Relaxed structures: P4/mbm V3B2(201) on Fm-3m Fe3Si(110)

1 cell of V3B2(201) on 2 of Fe3Si(110), with [010] along [001]; the film is strained by −1.6% and −4.2% in the plane and +1.2% along its normal. The learned potential PET-MAD placed the film on the substrate, for up to three pairs of terminations. DFT then relaxed up to 6 Å on each side of the interface, with the rest of the substrate held and the rest of the film rigid, and the same atoms of each slab alone.

The interface (24 B, 36 Fe, 12 Si and 36 V atoms), relaxed in r2SCAN+rVV10:
108
Lattice="0 5.6085 0 -7.9316 0 0 0 0 36" pbc="T T F"
Si -5.949 0 6.562
Si -1.983 0 6.562
Fe -3.966 1.402 6.562
Fe 0 1.402 6.562
Fe -5.949 2.804 6.562
Fe -1.983 2.804 6.562
Fe -3.966 4.206 6.562
Fe 0 4.206 6.562
Fe -3.966 0 8.545
Fe 0 0 8.545
Fe -5.949 1.402 8.545
Fe -1.983 1.402 8.545
Si -3.966 2.804 8.545
Si 0 2.804 8.545
Fe -5.949 4.206 8.545
Fe -1.983 4.206 8.545
Si -5.949 0 10.528
Si -1.983 0 10.528
Fe -3.966 1.402 10.528
Fe 0 1.402 10.528
Fe -5.949 2.804 10.528
Fe -1.983 2.804 10.528
Fe -3.966 4.206 10.528
Fe 0 4.206 10.528
Fe -3.985 0.008 12.504
Fe -0.021 0.01 12.49
Fe -5.98 1.405 12.537
Si -3.989 2.781 12.508
Si -0.019 2.82 12.526
Fe -5.961 4.207 12.489
Fe -2.01 4.213 12.494
Fe -1.998 1.418 12.551
Fe -4.001 1.379 14.518
Fe -0.033 1.385 14.496
Fe -5.995 2.819 14.489
Fe -2.01 2.865 14.498
Fe -4.009 4.149 14.454
Fe -0.036 4.248 14.46
Si -5.987 5.517 14.502
Si -2.037 5.566 14.522
Si -0.166 2.978 16.337
Fe -5.921 1.349 16.385
Fe -1.92 1.436 16.403
Fe -4.107 5.43 16.362
Si -3.896 2.769 16.497
Fe -7.883 5.6 16.48
Fe -2.082 4.422 16.835
Fe -6.043 3.922 16.858
B -1.387 0.509 18.127
B -5.353 2.233 18.145
V -3.541 1.006 18.404
V -7.503 1.75 18.393
V -5.784 0.021 18.545
V -1.812 2.741 18.53
V -4.049 3.792 18.927
V -0.08 4.576 18.915
B -6.188 3.441 19.048
B -2.23 4.924 19.047
B -7.227 0.585 20.229
B -3.256 2.173 20.229
V -1.442 0.959 20.388
V -5.412 1.796 20.393
V -7.664 2.778 20.679
V -3.696 5.588 20.683
V -1.963 3.777 20.982
V -5.929 4.586 20.983
B -4.104 3.41 21.148
B -0.14 4.955 21.146
B -5.153 0.603 22.314
B -1.187 2.152 22.313
V -7.291 0.975 22.477
V -3.325 1.781 22.479
V -5.574 2.782 22.773
V -1.609 5.582 22.77
V -7.816 3.777 23.069
V -3.85 4.588 23.069
B -2.026 3.401 23.235
B -5.993 4.963 23.235
B -3.068 0.596 24.407
B -7.033 2.159 24.407
V -5.209 0.98 24.568
V -1.244 1.776 24.568
V -3.49 2.778 24.859
V -7.456 5.586 24.86
V -5.739 3.785 25.155
V -1.773 4.58 25.156
B -7.88 3.398 25.322
B -3.914 4.966 25.322
B -0.983 0.596 26.477
B -4.95 2.159 26.477
V -3.126 0.988 26.658
V -7.092 1.768 26.658
V -1.391 2.778 26.974
V -5.357 5.586 26.974
V -3.638 3.775 27.207
V -7.603 4.588 27.208
B -5.804 3.391 27.398
B -1.838 4.973 27.399
B -6.804 0.607 28.677
V -1.008 0.934 28.652
V -4.973 1.821 28.652
B -2.838 2.151 28.679
V -7.243 2.814 29.101
V -3.277 5.553 29.1
V -1.541 3.839 29.227
V -5.507 4.527 29.226
B -3.698 3.415 29.435
B -7.663 4.953 29.439

The strained slab of P4/mbm V3B2(201) alone (24 B and 36 V atoms), relaxed in r2SCAN+rVV10:
60
Lattice="0 5.6085 0 -7.9316 0 0 0 0 25.6" pbc="T T F"
B -1.413 0.578 7.158
B -5.379 2.154 7.158
V -3.586 1.028 7.362
V -7.552 1.704 7.362
V -1.847 2.747 7.497
V -5.813 5.594 7.497
B -6.262 3.4 7.898
B -2.296 4.941 7.898
V -4.106 3.735 7.957
V -0.14 4.605 7.957
B -7.253 0.576 9.204
B -3.287 2.156 9.204
V -1.484 0.963 9.392
V -5.449 1.77 9.392
V -7.7 2.764 9.633
V -3.734 5.577 9.633
V -2 3.78 9.945
V -5.966 4.561 9.945
B -4.143 3.39 10.134
B -0.177 4.95 10.134
B -5.182 0.581 11.288
B -1.216 2.151 11.288
V -7.322 0.964 11.449
V -3.356 1.769 11.449
V -5.608 2.765 11.751
V -1.642 5.576 11.751
V -7.849 3.763 12.044
V -3.884 4.578 12.043
B -2.059 3.391 12.211
B -6.025 4.949 12.211
B -3.101 0.585 13.384
B -7.066 2.147 13.384
V -5.242 0.968 13.545
V -1.278 1.765 13.544
V -3.523 2.766 13.836
V -7.49 5.574 13.837
V -5.773 3.773 14.131
V -1.806 4.568 14.132
B -7.913 3.386 14.298
B -3.947 4.954 14.298
B -1.017 0.584 15.453
B -4.983 2.147 15.453
V -3.16 0.976 15.634
V -7.126 1.756 15.634
V -1.425 2.766 15.95
V -5.391 5.574 15.95
V -3.672 3.763 16.183
V -7.637 4.576 16.184
B -5.838 3.379 16.374
B -1.872 4.961 16.375
V -1.041 0.922 17.628
V -5.006 1.81 17.629
B -6.838 0.595 17.654
B -2.872 2.139 17.656
V -7.277 2.802 18.078
V -3.31 5.541 18.077
V -1.575 3.827 18.203
V -5.541 4.515 18.202
B -3.731 3.403 18.411
B -7.697 4.941 18.415
